Relaxed structures: Mg2TaN3

In Mg2TaN3, every Mg atom was replaced by Ca, Co, Zn or Cd. Each began in the structure of Mg2TaN3, and the atoms and the lattice relaxed within its symmetry.

Mg2TaN3 (C2/m), relaxed in PBEsol:
{"group": "C2/m", "cell": {"a": 5.339, "b": 9.235, "c": 5.341, "beta": 109.61}, "sites": [["Mg", "2a", 0, 0, 0], ["Mg", "2d", 0, 0.5, 0.5], ["Mg", "4g", 0, 0.3371, 0], ["N", "4i", 0.231, 0, 0.7374], ["N", "8j", 0.248, 0.1741, 0.267], ["Ta", "4h", 0, 0.168, 0.5]]}

Ca2TaN3 (C2/m), unstable to distortion according to a learned potential, relaxed in PBEsol:
{"group": "C2/m", "cell": {"a": 5.638, "b": 9.76, "c": 5.818, "beta": 109.05}, "sites": [["Ca", "2a", 0, 0, 0], ["Ca", "2d", 0, 0.5, 0.5], ["Ca", "4g", 0, 0.336, 0], ["N", "4i", 0.2058, 0, 0.7144], ["N", "8j", 0.2458, 0.1831, 0.2867], ["Ta", "4h", 0, 0.1676, 0.5]]}

Co2TaN3 (C2/m), relaxed in PBEsol:
{"group": "C2/m", "cell": {"a": 5.161, "b": 8.94, "c": 4.847, "beta": 110.4}, "sites": [["Co", "2a", 0, 0, 0], ["Co", "2d", 0, 0.5, 0.5], ["Co", "4g", 0, 0.3309, 0], ["N", "4i", 0.2376, 0.5, 0.2454], ["N", "8j", 0.2493, 0.3393, 0.7656], ["Ta", "4h", 0, 0.1664, 0.5]]}
